Relaxed structures from a DFT study of Sb on Ru's site at the prismatic ⟨a⟩ edge dislocation in Ru (P63/mmc)

They can include metastable forms and reference structures, such as a clean host or a free molecule. Learned potentials proposed many of the starting structures, and made any amorphous part.

The defect in the dipole's cell (Ru647Sb), relaxed in PBEsol with the first 430 atoms held:
648
Lattice="36.5623 0 0 1.2785 27.9945 0 0 0 8.4954" pbc="T T T"
Ru 24.765 1.202 0.001
Ru 27.54 1.221 0.001
Ru 21.99 1.262 0.001
Ru 30.333 1.317 0.001
Ru 19.19 1.385 0.001
Ru 33.139 1.44 0.001
Ru 16.396 1.511 0.001
Ru 13.59 1.647 0.001
Ru 35.95 1.571 0.001
Ru 10.767 1.772 0.001
Ru 26.142 3.534 0.001
Ru 20.654 3.629 0.001
Ru 23.401 3.554 0.001
Ru 28.887 3.576 0.001
Ru 17.89 3.741 0.001
Ru 31.65 3.666 0.001
Ru 34.426 3.784 0.001
Ru 0.657 3.914 0.001
Ru 15.121 3.865 0.001
Ru 12.313 3.998 0.001
Ru 3.474 4.056 0.001
Ru 9.509 4.143 0.001
Ru 6.395 4.243 0.001
Ru 22.066 5.915 0.001
Ru 24.777 5.869 0.001
Ru 27.488 5.876 0.001
Ru 30.207 5.932 0.001
Ru 19.352 6 0.001
Ru 32.933 6.026 0.001
Ru 16.627 6.112 0.001
Ru 35.669 6.143 0.001
Ru 13.882 6.231 0.001
Ru 1.887 6.271 0.001
Ru 4.671 6.44 0
Ru 8.126 6.424 0.002
Ru 11.076 6.373 0.001
Ru 23.445 8.224 0.001
Ru 26.122 8.202 0.002
Ru 28.802 8.229 0.001
Ru 20.774 8.295 0.001
Ru 31.477 8.304 0.001
Ru 18.115 8.397 0.001
Ru 34.137 8.417 0.001
Ru 15.479 8.521 0.001
Ru 36.764 8.554 0.001
Ru 2.775 8.739 0.001
Ru 12.884 8.674 0.001
Ru 5.314 8.927 0
Ru 10.343 8.872 0.001
Ru 7.816 8.973 0
Ru 24.787 10.545 0.002
Ru 27.44 10.544 0.001
Ru 22.142 10.601 0.001
Ru 30.089 10.6 0.002
Ru 19.509 10.702 0.001
Ru 32.725 10.705 0.001
Ru 16.89 10.828 0.001
Ru 35.343 10.842 0.001
Ru 1.378 11.002 0.001
Ru 14.286 10.968 0.001
Ru 11.699 11.111 0
Ru 23.478 12.915 0.002
Ru 26.106 12.871 0.002
Ru 28.738 12.902 0.002
Ru 20.863 13.015 0.002
Ru 31.356 13.002 0.001
Ru 18.256 13.143 0.001
Ru 33.964 13.14 0.001
Ru 15.657 13.281 0.001
Ru 24.801 15.219 0.002
Ru 27.408 15.195 0.002
Ru 22.201 15.318 0.001
Ru 30.01 15.296 0.002
Ru 32.605 15.429 0.001
Ru 19.609 15.453 0.001
Ru 17.01 15.596 0.001
Ru 26.113 17.502 0.002
Ru 23.556 17.621 0.002
Ru 28.656 17.57 0.002
Ru 31.23 17.734 0.002
Ru 20.979 17.776 0.001
Ru 18.384 17.911 0.001
Ru 24.909 19.923 0.001
Ru 22.401 20.035 0.002
Ru 27.337 19.977 0.003
Ru 29.827 19.96 0.001
Ru 19.825 20.2 0.001
Ru 32.367 20.16 0.001
Ru 17.189 20.329 0.001
Ru 24.338 22.386 0.001
Ru 27.632 22.355 0.001
Ru 30.596 22.431 0.001
Ru 21.509 22.469 0.001
Ru 18.721 22.591 0.001
Ru 26.011 24.479 0.002
Ru 28.972 24.601 0.001
Ru 23.066 24.681 0.001
Ru 20.261 24.809 0.001
Ru 31.834 24.757 0.001
Ru 17.467 24.945 0.001
Ru 24.633 26.893 0.001
Ru 27.444 26.863 0.001
Ru 21.782 27.03 0.001
Ru 30.282 26.962 0.001
Ru 33.114 27.098 0.001
Ru 18.981 27.157 0.001
Ru 16.175 27.292 0.001
Ru 26.152 0.435 2.125
Ru 23.372 0.461 2.125
Ru 28.958 0.516 2.125
Ru 20.559 0.578 2.125
Ru 31.766 0.639 2.125
Ru 17.763 0.703 2.125
Ru 14.957 0.839 2.125
Ru 34.579 0.771 2.125
Ru 12.157 0.965 2.125
Ru 22.014 2.82 2.125
Ru 24.768 2.768 2.125
Ru 27.522 2.782 2.125
Ru 19.245 2.928 2.125
Ru 30.288 2.863 2.125
Ru 16.472 3.05 2.125
Ru 33.07 2.978 2.125
Ru 35.86 3.106 2.125
Ru 2.108 3.243 2.125
Ru 13.678 3.187 2.125
Ru 10.872 3.315 2.124
Ru 4.968 3.399 2.125
Ru 7.934 3.515 2.124
Ru 23.413 5.112 2.125
Ru 26.134 5.093 2.125
Ru 28.861 5.13 2.125
Ru 20.689 5.183 2.125
Ru 31.595 5.213 2.125
Ru 17.957 5.288 2.125
Ru 34.339 5.323 2.125
Ru 0.541 5.446 2.125
Ru 15.217 5.404 2.125
Ru 12.43 5.527 2.125
Ru 3.346 5.568 2.125
Ru 6.318 5.638 2.125
Ru 9.603 5.611 2.124
Ru 24.779 7.427 2.125
Ru 27.469 7.432 2.125
Ru 22.092 7.472 2.125
Ru 30.161 7.484 2.125
Ru 19.414 7.556 2.125
Ru 32.845 7.577 2.125
Ru 16.748 7.666 2.125
Ru 35.508 7.695 2.125
Ru 1.57 7.84 2.125
Ru 14.112 7.795 2.125
Ru 4.108 8.04 2.125
Ru 6.596 8.019 2.122
Ru 11.534 7.96 2.124
Ru 9.025 8.075 2.125
Ru 23.453 9.779 2.125
Ru 26.115 9.755 2.125
Ru 28.778 9.782 2.125
Ru 20.803 9.855 2.125
Ru 31.433 9.858 2.125
Ru 18.169 9.961 2.125
Ru 34.069 9.974 2.125
Ru 15.552 10.085 2.125
Ru 36.681 10.11 2.125
Ru 12.957 10.219 2.124
Ru 2.706 10.267 2.124
Ru 10.38 10.374 2.124
Ru 24.786 12.099 2.125
Ru 27.429 12.095 2.126
Ru 22.152 12.162 2.125
Ru 30.068 12.155 2.125
Ru 19.533 12.269 2.125
Ru 32.691 12.267 2.125
Ru 16.926 12.399 2.125
Ru 35.298 12.409 2.125
Ru 14.328 12.541 2.125
Ru 26.103 14.41 2.126
Ru 28.726 14.444 2.126
Ru 23.483 14.462 2.125
Ru 20.877 14.573 2.125
Ru 31.336 14.554 2.125
Ru 18.28 14.714 2.125
Ru 33.936 14.703 2.125
Ru 15.679 14.852 2.125
Ru 27.396 16.73 2.126
Ru 24.816 16.764 2.125
Ru 29.973 16.85 2.126
Ru 22.238 16.884 2.125
Ru 19.65 17.027 2.125
Ru 32.559 16.998 2.125
Ru 17.046 17.167 2.125
Ru 26.119 19.024 2.126
Ru 23.592 19.123 2.125
Ru 28.622 19.073 2.126
Ru 21.052 19.321 2.125
Ru 31.161 19.262 2.125
Ru 18.457 19.474 2.125
Ru 22.864 21.622 2.125
Ru 25.816 21.575 2.124
Ru 29.276 21.558 2.126
Ru 32.054 21.729 2.125
Ru 20.056 21.765 2.125
Ru 17.312 21.883 2.125
Ru 27.551 23.753 2.124
Ru 24.431 23.853 2.125
Ru 30.466 23.945 2.125
Ru 21.627 23.997 2.125
Ru 18.818 24.131 2.125
Ru 26.044 26.086 2.125
Ru 23.173 26.223 2.125
Ru 28.871 26.155 2.125
Ru 20.35 26.348 2.125
Ru 31.738 26.294 2.125
Ru 17.544 26.485 2.125
Ru 24.765 1.202 4.249
Ru 27.54 1.221 4.249
Ru 21.99 1.262 4.249
Ru 30.333 1.317 4.249
Ru 19.19 1.385 4.249
Ru 33.139 1.44 4.249
Ru 16.396 1.511 4.249
Ru 13.59 1.647 4.249
Ru 35.95 1.571 4.249
Ru 10.767 1.772 4.249
Ru 26.142 3.534 4.249
Ru 20.654 3.629 4.249
Ru 23.401 3.554 4.249
Ru 28.887 3.576 4.249
Ru 17.89 3.741 4.249
Ru 31.65 3.666 4.249
Ru 34.426 3.784 4.249
Ru 0.657 3.914 4.249
Ru 15.121 3.864 4.249
Ru 12.313 3.998 4.249
Ru 3.474 4.056 4.248
Ru 9.509 4.143 4.249
Ru 6.395 4.243 4.249
Ru 22.066 5.915 4.249
Ru 24.777 5.869 4.249
Ru 27.488 5.876 4.249
Ru 30.207 5.932 4.249
Ru 19.352 6 4.249
Ru 32.933 6.026 4.249
Ru 16.627 6.112 4.249
Ru 35.669 6.143 4.249
Ru 13.882 6.231 4.248
Ru 1.887 6.271 4.248
Ru 4.671 6.439 4.248
Ru 8.126 6.424 4.25
Ru 11.076 6.373 4.249
Ru 23.445 8.224 4.249
Ru 26.122 8.202 4.249
Ru 28.802 8.229 4.249
Ru 20.774 8.295 4.249
Ru 31.477 8.304 4.249
Ru 18.115 8.397 4.249
Ru 34.137 8.417 4.249
Ru 15.479 8.521 4.249
Ru 36.764 8.554 4.249
Ru 2.775 8.739 4.248
Ru 12.884 8.674 4.248
Ru 5.314 8.927 4.248
Ru 10.343 8.872 4.249
Ru 7.816 8.973 4.247
Ru 24.787 10.545 4.249
Ru 27.44 10.544 4.249
Ru 22.142 10.601 4.249
Ru 30.089 10.6 4.249
Ru 19.509 10.702 4.249
Ru 32.725 10.705 4.249
Ru 16.89 10.828 4.249
Ru 35.343 10.842 4.249
Ru 1.378 11.002 4.248
Ru 14.286 10.968 4.249
Ru 11.699 11.111 4.248
Ru 23.478 12.915 4.249
Ru 26.106 12.871 4.249
Ru 28.738 12.902 4.249
Ru 20.863 13.015 4.249
Ru 31.356 13.002 4.249
Ru 18.256 13.143 4.249
Ru 33.964 13.14 4.249
Ru 15.657 13.281 4.249
Ru 24.801 15.219 4.25
Ru 27.408 15.195 4.249
Ru 22.201 15.318 4.249
Ru 30.01 15.296 4.249
Ru 32.605 15.429 4.249
Ru 19.609 15.453 4.249
Ru 17.01 15.596 4.249
Ru 26.113 17.502 4.25
Ru 23.556 17.621 4.249
Ru 28.656 17.57 4.25
Ru 31.23 17.734 4.249
Ru 20.979 17.776 4.249
Ru 18.384 17.911 4.249
Ru 24.909 19.923 4.249
Ru 22.401 20.035 4.249
Ru 29.827 19.96 4.249
Ru 19.825 20.2 4.249
Ru 32.367 20.16 4.249
Ru 17.189 20.329 4.249
Ru 24.338 22.386 4.249
Ru 27.632 22.355 4.248
Ru 30.596 22.431 4.249
Ru 21.509 22.469 4.249
Ru 18.721 22.591 4.249
Ru 26.011 24.479 4.25
Ru 28.972 24.601 4.249
Ru 23.066 24.681 4.249
Ru 20.261 24.809 4.249
Ru 31.834 24.757 4.249
Ru 17.467 24.945 4.249
Ru 24.633 26.893 4.249
Ru 27.444 26.863 4.249
Ru 21.782 27.03 4.249
Ru 30.282 26.962 4.249
Ru 33.114 27.098 4.249
Ru 18.981 27.157 4.249
Ru 16.175 27.292 4.249
Ru 27.337 19.977 4.251
Ru 26.152 0.435 6.373
Ru 23.372 0.461 6.373
Ru 28.958 0.516 6.373
Ru 20.559 0.578 6.373
Ru 31.766 0.639 6.373
Ru 17.763 0.703 6.373
Ru 14.957 0.839 6.372
Ru 34.579 0.771 6.373
Ru 12.157 0.965 6.373
Ru 22.014 2.82 6.373
Ru 24.768 2.768 6.373
Ru 27.522 2.782 6.373
Ru 19.245 2.928 6.373
Ru 30.288 2.863 6.373
Ru 16.472 3.05 6.373
Ru 33.07 2.978 6.373
Ru 35.86 3.106 6.372
Ru 2.108 3.243 6.372
Ru 13.678 3.187 6.373
Ru 10.872 3.315 6.372
Ru 4.968 3.399 6.372
Ru 7.934 3.515 6.372
Ru 23.413 5.112 6.373
Ru 26.134 5.093 6.373
Ru 28.861 5.13 6.373
Ru 20.689 5.183 6.373
Ru 31.595 5.213 6.373
Ru 17.957 5.288 6.373
Ru 34.339 5.323 6.372
Ru 0.541 5.446 6.372
Ru 15.217 5.404 6.373
Ru 12.43 5.527 6.373
Ru 3.346 5.568 6.373
Ru 6.318 5.638 6.373
Ru 9.602 5.611 6.372
Ru 24.779 7.427 6.373
Ru 27.469 7.432 6.373
Ru 22.092 7.472 6.373
Ru 30.161 7.484 6.373
Ru 19.414 7.556 6.373
Ru 32.845 7.577 6.372
Ru 16.748 7.666 6.373
Ru 35.508 7.695 6.373
Ru 1.57 7.84 6.373
Ru 14.112 7.795 6.372
Ru 4.108 8.04 6.372
Ru 6.596 8.019 6.37
Ru 11.534 7.96 6.372
Ru 9.025 8.075 6.372
Ru 23.453 9.779 6.373
Ru 26.115 9.755 6.373
Ru 28.778 9.782 6.373
Ru 20.803 9.855 6.373
Ru 31.433 9.858 6.373
Ru 18.169 9.961 6.373
Ru 34.069 9.974 6.373
Ru 15.552 10.085 6.372
Ru 36.681 10.11 6.372
Ru 12.957 10.219 6.372
Ru 2.706 10.267 6.372
Ru 10.38 10.374 6.372
Ru 24.786 12.099 6.373
Ru 27.429 12.095 6.373
Ru 22.152 12.162 6.373
Ru 30.068 12.155 6.373
Ru 19.533 12.269 6.373
Ru 32.691 12.267 6.373
Ru 16.926 12.399 6.372
Ru 35.298 12.409 6.372
Ru 14.328 12.541 6.372
Ru 26.103 14.41 6.373
Ru 28.726 14.444 6.373
Ru 23.483 14.462 6.373
Ru 20.877 14.573 6.373
Ru 31.336 14.554 6.373
Ru 18.28 14.714 6.372
Ru 33.936 14.703 6.373
Ru 15.679 14.852 6.372
Ru 27.396 16.73 6.373
Ru 24.816 16.764 6.373
Ru 29.973 16.85 6.373
Ru 22.238 16.884 6.373
Ru 19.65 17.027 6.373
Ru 32.559 16.998 6.373
Ru 17.046 17.167 6.372
Ru 26.119 19.024 6.374
Ru 23.592 19.123 6.373
Ru 28.622 19.073 6.373
Ru 21.052 19.321 6.373
Ru 31.161 19.262 6.373
Ru 18.457 19.474 6.373
Ru 22.864 21.622 6.372
Ru 25.816 21.575 6.371
Ru 29.276 21.558 6.373
Ru 32.054 21.729 6.372
Ru 20.056 21.765 6.373
Ru 17.312 21.883 6.372
Ru 27.551 23.753 6.372
Ru 24.431 23.853 6.372
Ru 30.466 23.945 6.373
Ru 21.627 23.997 6.372
Ru 18.818 24.131 6.372
Ru 26.044 26.086 6.373
Ru 23.173 26.223 6.373
Ru 28.871 26.155 6.373
Ru 20.35 26.348 6.372
Ru 31.738 26.294 6.373
Ru 17.544 26.485 6.372
Ru 2.201 1.707 0.001
Ru 5.069 1.846 0.001
Ru 7.899 1.911 0.001
Ru 3.964 11.148 0.001
Ru 9.12 11.229 0.001
Ru 6.541 11.265 0.001
Ru 36.561 13.295 0.001
Ru 2.599 13.442 0.001
Ru 13.06 13.42 0.001
Ru 5.21 13.548 0.001
Ru 10.455 13.53 0.001
Ru 7.834 13.581 0.001
Ru 35.199 15.588 0.001
Ru 1.243 15.728 0.001
Ru 14.405 15.724 0.001
Ru 3.863 15.833 0.002
Ru 11.786 15.83 0.001
Ru 6.507 15.899 0.002
Ru 9.155 15.887 0.002
Ru 33.815 17.889 0.002
Ru 15.77 18.033 0.001
Ru 36.427 18.023 0.002
Ru 2.498 18.135 0.002
Ru 13.136 18.139 0.002
Ru 5.155 18.189 0.002
Ru 7.826 18.215 0.003
Ru 10.489 18.212 0.002
Ru 34.987 20.303 0.002
Ru 1.08 20.421 0.003
Ru 14.528 20.438 0.002
Ru 3.751 20.521 0.002
Ru 11.856 20.523 0.002
Ru 6.467 20.566 0.003
Ru 9.182 20.578 0.002
Ru 33.397 22.554 0.002
Ru 15.984 22.708 0.001
Ru 36.155 22.678 0.002
Ru 2.341 22.786 0.003
Ru 13.256 22.814 0.002
Ru 5.051 22.884 0.003
Ru 7.828 22.922 0.003
Ru 10.527 22.884 0.003
Ru 34.639 24.895 0.002
Ru 37.425 25.023 0.002
Ru 3.642 25.145 0.003
Ru 14.697 25.068 0.002
Ru 6.416 25.222 0.003
Ru 9.178 25.239 0.003
Ru 11.93 25.178 0.002
Ru 35.921 27.229 0.002
Ru 2.169 27.364 0.002
Ru 13.382 27.418 0.002
Ru 4.981 27.486 0.002
Ru 10.571 27.538 0.002
Ru 7.787 27.565 0.002
Ru 0.825 0.904 2.125
Ru 3.659 1.04 2.125
Ru 6.497 1.138 2.125
Ru 9.309 1.104 2.125
Ru 5.28 10.427 2.124
Ru 7.823 10.493 2.124
Ru 1.33 12.569 2.125
Ru 3.925 12.701 2.125
Ru 11.736 12.676 2.125
Ru 6.529 12.799 2.125
Ru 9.136 12.774 2.124
Ru 36.531 14.856 2.125
Ru 2.576 14.989 2.127
Ru 13.075 14.978 2.124
Ru 5.196 15.089 2.123
Ru 7.831 15.119 2.123
Ru 10.461 15.073 2.126
Ru 35.153 17.154 2.125
Ru 1.206 17.29 2.127
Ru 14.43 17.291 2.124
Ru 3.841 17.387 2.121
Ru 6.496 17.447 2.119
Ru 9.155 17.439 2.12
Ru 11.799 17.391 2.126
Ru 33.732 19.445 2.126
Ru 15.824 19.598 2.125
Ru 36.354 19.581 2.127
Ru 2.446 19.693 2.121
Ru 5.105 19.75 2.071
Ru 13.171 19.698 2.127
Ru 7.844 19.776 2.07
Ru 10.505 19.771 2.121
Ru 34.829 21.855 2.126
Ru 14.589 21.994 2.125
Ru 37.561 21.974 2.125
Ru 3.724 22.067 2.119
Ru 9.166 22.128 2.119
Ru 11.879 22.082 2.124
Ru 6.449 22.161 2.069
Ru 33.282 24.086 2.126
Ru 36.07 24.216 2.126
Ru 2.282 24.336 2.125
Ru 16.051 24.254 2.125
Ru 5.041 24.433 2.121
Ru 10.544 24.446 2.124
Ru 13.289 24.367 2.126
Ru 7.806 24.475 2.12
Ru 34.551 26.429 2.125
Ru 14.75 26.611 2.125
Ru 37.361 26.56 2.126
Ru 3.6 26.689 2.127
Ru 11.952 26.734 2.126
Ru 6.399 26.782 2.128
Ru 9.179 26.802 2.127
Ru 2.203 1.706 4.249
Ru 5.069 1.845 4.249
Ru 7.897 1.91 4.249
Ru 3.964 11.149 4.248
Ru 9.12 11.23 4.248
Ru 6.541 11.266 4.248
Ru 36.562 13.297 4.249
Ru 2.599 13.441 4.249
Ru 13.06 13.422 4.248
Ru 5.208 13.547 4.249
Ru 10.454 13.53 4.249
Ru 7.836 13.58 4.248
Ru 35.199 15.589 4.249
Ru 1.241 15.725 4.249
Ru 14.404 15.725 4.249
Ru 3.868 15.849 4.25
Ru 11.788 15.827 4.249
Ru 6.507 15.895 4.249
Ru 9.151 15.903 4.249
Ru 33.816 17.888 4.249
Ru 15.768 18.033 4.249
Ru 36.424 18.021 4.25
Ru 2.5 18.139 4.25
Ru 13.14 18.137 4.249
Ru 7.841 18.181 4.249
Ru 10.486 18.216 4.25
Ru 34.987 20.303 4.25
Ru 14.528 20.438 4.249
Ru 33.399 22.553 4.249
Ru 15.982 22.707 4.249
Ru 36.152 22.677 4.25
Ru 13.259 22.813 4.25
Ru 34.641 24.895 4.249
Ru 37.422 25.025 4.25
Ru 14.695 25.068 4.249
Ru 11.932 25.18 4.25
Ru 35.922 27.229 4.249
Ru 2.169 27.362 4.25
Ru 13.381 27.418 4.249
Ru 4.98 27.49 4.25
Ru 10.572 27.537 4.249
Ru 7.789 27.569 4.25
Ru 5.138 18.155 4.25
Ru 1.095 20.419 4.25
Ru 3.713 20.521 4.251
Ru 11.841 20.52 4.25
Sb 6.47 20.578 4.25
Ru 9.222 20.578 4.251
Ru 2.34 22.789 4.251
Ru 5.027 22.915 4.251
Ru 10.529 22.886 4.251
Ru 7.853 22.956 4.251
Ru 3.655 25.138 4.25
Ru 6.416 25.215 4.251
Ru 9.166 25.23 4.25
Ru 0.825 0.903 6.373
Ru 3.659 1.04 6.374
Ru 6.497 1.138 6.374
Ru 9.309 1.104 6.373
Ru 5.28 10.428 6.372
Ru 7.823 10.493 6.372
Ru 1.331 12.569 6.373
Ru 3.926 12.701 6.373
Ru 11.736 12.676 6.372
Ru 6.529 12.799 6.372
Ru 9.136 12.774 6.372
Ru 36.532 14.856 6.374
Ru 2.576 14.989 6.372
Ru 13.075 14.978 6.373
Ru 5.197 15.089 6.375
Ru 7.832 15.119 6.375
Ru 10.461 15.073 6.371
Ru 35.153 17.154 6.374
Ru 1.207 17.29 6.373
Ru 14.43 17.291 6.374
Ru 3.842 17.387 6.379
Ru 6.497 17.446 6.381
Ru 9.155 17.439 6.378
Ru 11.799 17.39 6.372
Ru 33.732 19.445 6.373
Ru 15.824 19.597 6.373
Ru 36.354 19.581 6.373
Ru 2.447 19.693 6.38
Ru 5.106 19.748 6.43
Ru 13.171 19.698 6.372
Ru 7.845 19.775 6.43
Ru 10.506 19.771 6.38
Ru 34.83 21.855 6.374
Ru 14.589 21.994 6.373
Ru 37.561 21.974 6.375
Ru 3.724 22.067 6.383
Ru 9.166 22.128 6.383
Ru 11.879 22.082 6.375
Ru 6.45 22.16 6.433
Ru 33.282 24.086 6.373
Ru 36.07 24.216 6.373
Ru 2.282 24.336 6.376
Ru 16.05 24.254 6.373
Ru 5.041 24.432 6.38
Ru 10.543 24.446 6.376
Ru 13.289 24.367 6.373
Ru 7.806 24.474 6.381
Ru 34.551 26.429 6.373
Ru 14.75 26.611 6.373
Ru 37.36 26.56 6.373
Ru 3.6 26.689 6.373
Ru 11.952 26.735 6.373
Ru 6.399 26.782 6.373
Ru 9.178 26.802 6.373

The defect in the perfect supercell (Ru255Sb), relaxed in PBEsol with the first 38 atoms held:
256
Lattice="21.528 0 0 10.764 18.6438 0 0 0 8.4954" pbc="T T T"
Ru 10.762 1.553 0
Ru 10.762 6.214 0
Ru 9.417 8.544 0
Ru 12.108 8.544 0
Ru 16.144 10.874 0
Ru 26.908 10.874 0
Ru 20.181 13.205 0
Ru 22.872 13.205 0
Ru 21.526 15.535 0
Ru 10.766 3.108 2.124
Ru 10.766 7.769 2.124
Ru 6.729 10.1 2.124
Ru 14.802 10.1 2.124
Ru 18.839 12.43 2.124
Ru 21.53 12.43 2.124
Ru 24.221 12.43 2.124
Ru 20.184 14.761 2.124
Ru 22.875 14.761 2.124
Ru 21.53 17.091 2.124
Ru 10.762 1.553 4.248
Ru 10.762 6.214 4.248
Ru 9.417 8.544 4.248
Ru 12.108 8.544 4.248
Ru 16.144 10.874 4.248
Ru 26.908 10.874 4.248
Ru 20.181 13.205 4.248
Ru 22.872 13.205 4.248
Ru 21.526 15.535 4.248
Ru 10.766 3.108 6.372
Ru 10.766 7.769 6.372
Ru 6.729 10.1 6.372
Ru 14.802 10.1 6.372
Ru 18.839 12.43 6.372
Ru 21.53 12.43 6.372
Ru 24.221 12.43 6.372
Ru 20.184 14.761 6.372
Ru 22.875 14.761 6.372
Ru 21.53 17.091 6.372
Ru 5.375 1.549 0
Ru 16.149 1.549 0.002
Ru 2.753 1.563 0.002
Ru 8.076 1.553 0
Ru 13.447 1.553 0.001
Ru 18.77 1.563 0.001
Sb 21.527 1.553 0.001
Ru 4.038 3.886 0
Ru 6.733 3.884 0
Ru 9.417 3.884 0
Ru 12.107 3.883 0.001
Ru 14.791 3.884 0.001
Ru 17.484 3.885 0.002
Ru 20.139 3.934 0.001
Ru 22.912 3.933 0.002
Ru 5.385 6.219 0
Ru 8.072 6.214 0
Ru 13.452 6.214 0.001
Ru 16.14 6.219 0.001
Ru 18.84 6.211 0.001
Ru 21.526 6.216 0.002
Ru 24.211 6.211 0
Ru 6.726 8.544 0
Ru 14.798 8.544 0.001
Ru 17.486 8.549 0
Ru 25.566 8.548 0
Ru 20.179 8.55 0.001
Ru 22.873 8.551 0
Ru 8.071 10.874 0.001
Ru 10.762 10.874 0
Ru 13.453 10.874 0
Ru 18.836 10.874 0
Ru 21.526 10.875 0
Ru 24.216 10.874 0
Ru 9.414 13.198 0.001
Ru 12.11 13.199 0.001
Ru 14.801 13.2 0
Ru 17.49 13.205 0
Ru 25.562 13.206 0
Ru 28.251 13.199 0.001
Ru 10.761 15.529 0.002
Ru 13.453 15.541 0.001
Ru 16.149 15.531 0.001
Ru 18.835 15.535 0
Ru 24.216 15.535 0.001
Ru 26.902 15.53 0.001
Ru 29.599 15.542 0.002
Ru 12.131 17.805 0.001
Ru 30.921 17.804 0.001
Ru 14.801 17.865 0.002
Ru 17.496 17.863 0
Ru 20.18 17.865 0
Ru 22.872 17.865 0
Ru 25.556 17.863 0.002
Ru 28.25 17.864 0
Ru 4.052 0.778 2.131
Ru 6.737 0.778 2.123
Ru 9.421 0.778 2.124
Ru 12.111 0.778 2.125
Ru 14.794 0.778 2.124
Ru 17.48 0.778 2.132
Ru 2.699 3.112 2.132
Ru 5.389 3.111 2.126
Ru 8.077 3.109 2.124
Ru 13.455 3.109 2.125
Ru 16.141 3.111 2.127
Ru 18.834 3.111 2.135
Ru 4.043 5.442 2.127
Ru 6.731 5.44 2.123
Ru 9.421 5.439 2.124
Ru 12.11 5.44 2.124
Ru 14.8 5.44 2.125
Ru 17.489 5.443 2.127
Ru 20.177 5.45 2.132
Ru 22.882 5.451 2.131
Ru 5.385 7.771 2.124
Ru 8.076 7.77 2.124
Ru 13.456 7.77 2.124
Ru 16.147 7.771 2.124
Ru 18.834 7.776 2.123
Ru 21.53 7.775 2.123
Ru 24.225 7.776 2.123
Ru 9.421 10.098 2.124
Ru 12.111 10.099 2.124
Ru 17.492 10.1 2.124
Ru 20.184 10.103 2.125
Ru 22.875 10.103 2.125
Ru 25.567 10.1 2.124
Ru 8.074 12.428 2.125
Ru 10.766 12.427 2.124
Ru 13.458 12.428 2.124
Ru 16.148 12.429 2.124
Ru 26.912 12.43 2.124
Ru 9.419 14.754 2.127
Ru 12.113 14.755 2.127
Ru 14.806 14.754 2.123
Ru 17.496 14.759 2.125
Ru 25.564 14.759 2.125
Ru 28.253 14.753 2.124
Ru 10.766 17.086 2.134
Ru 13.462 17.079 2.131
Ru 16.153 17.088 2.123
Ru 18.841 17.09 2.125
Ru 24.218 17.09 2.125
Ru 26.907 17.089 2.124
Ru 29.597 17.08 2.131
Ru 1.378 0.759 2.18
Ru 20.153 0.76 2.18
Ru 21.529 3.145 2.18
Ru 2.714 1.563 4.248
Ru 5.39 1.553 4.248
Ru 8.076 1.553 4.248
Ru 13.448 1.553 4.248
Ru 16.133 1.552 4.249
Ru 18.81 1.56 4.248
Ru 21.526 1.553 4.25
Ru 4.037 3.885 4.249
Ru 6.73 3.885 4.248
Ru 9.418 3.884 4.248
Ru 12.106 3.884 4.248
Ru 14.794 3.885 4.249
Ru 17.487 3.885 4.249
Ru 22.893 3.9 4.248
Ru 5.384 6.216 4.248
Ru 8.073 6.215 4.248
Ru 13.451 6.214 4.248
Ru 16.14 6.216 4.248
Ru 18.83 6.223 4.25
Ru 21.526 6.222 4.249
Ru 24.222 6.222 4.248
Ru 6.727 8.545 4.248
Ru 14.797 8.545 4.248
Ru 17.487 8.548 4.248
Ru 20.181 8.547 4.249
Ru 22.872 8.547 4.248
Ru 25.565 8.548 4.248
Ru 8.071 10.873 4.248
Ru 10.762 10.873 4.248
Ru 13.453 10.873 4.248
Ru 18.835 10.876 4.248
Ru 21.526 10.876 4.248
Ru 24.218 10.876 4.248
Ru 9.416 13.2 4.248
Ru 12.108 13.2 4.248
Ru 14.801 13.201 4.248
Ru 17.491 13.204 4.248
Ru 25.562 13.204 4.248
Ru 28.251 13.2 4.248
Ru 10.762 15.532 4.249
Ru 13.459 15.526 4.249
Ru 16.147 15.534 4.248
Ru 18.836 15.535 4.248
Ru 24.216 15.535 4.248
Ru 26.905 15.533 4.248
Ru 29.594 15.526 4.249
Ru 30.939 17.841 4.249
Ru 14.806 17.862 4.248
Ru 17.493 17.865 4.248
Ru 20.182 17.866 4.248
Ru 22.87 17.865 4.248
Ru 25.559 17.864 4.248
Ru 28.246 17.862 4.249
Ru 20.161 3.901 4.25
Ru 12.114 17.84 4.25
Ru 1.379 0.76 6.317
Ru 20.153 0.76 6.32
Ru 21.53 3.145 6.317
Ru 4.052 0.779 6.366
Ru 6.738 0.778 6.373
Ru 9.421 0.778 6.372
Ru 12.111 0.778 6.372
Ru 14.794 0.778 6.374
Ru 17.481 0.778 6.367
Ru 2.697 3.111 6.365
Ru 5.39 3.111 6.37
Ru 8.077 3.109 6.372
Ru 13.454 3.108 6.372
Ru 16.142 3.11 6.371
Ru 18.833 3.11 6.365
Ru 4.043 5.444 6.371
Ru 6.733 5.441 6.372
Ru 9.421 5.44 6.372
Ru 12.11 5.439 6.372
Ru 14.8 5.44 6.373
Ru 17.488 5.442 6.371
Ru 20.178 5.45 6.367
Ru 22.883 5.451 6.366
Ru 5.385 7.771 6.371
Ru 8.076 7.77 6.372
Ru 13.456 7.77 6.372
Ru 16.146 7.771 6.372
Ru 18.834 7.776 6.374
Ru 21.53 7.775 6.374
Ru 24.225 7.776 6.373
Ru 9.42 10.099 6.372
Ru 12.111 10.099 6.372
Ru 17.493 10.1 6.372
Ru 20.184 10.103 6.372
Ru 22.875 10.103 6.371
Ru 25.567 10.1 6.372
Ru 8.074 12.428 6.372
Ru 10.766 12.428 6.373
Ru 13.457 12.428 6.372
Ru 16.148 12.43 6.372
Ru 26.912 12.43 6.372
Ru 9.419 14.755 6.37
Ru 12.112 14.755 6.37
Ru 14.806 14.753 6.373
Ru 17.496 14.759 6.372
Ru 25.564 14.759 6.372
Ru 28.253 14.754 6.374
Ru 10.765 17.085 6.364
Ru 13.463 17.081 6.367
Ru 16.152 17.088 6.373
Ru 18.842 17.09 6.371
Ru 24.219 17.09 6.372
Ru 26.906 17.088 6.374
Ru 29.597 17.08 6.367
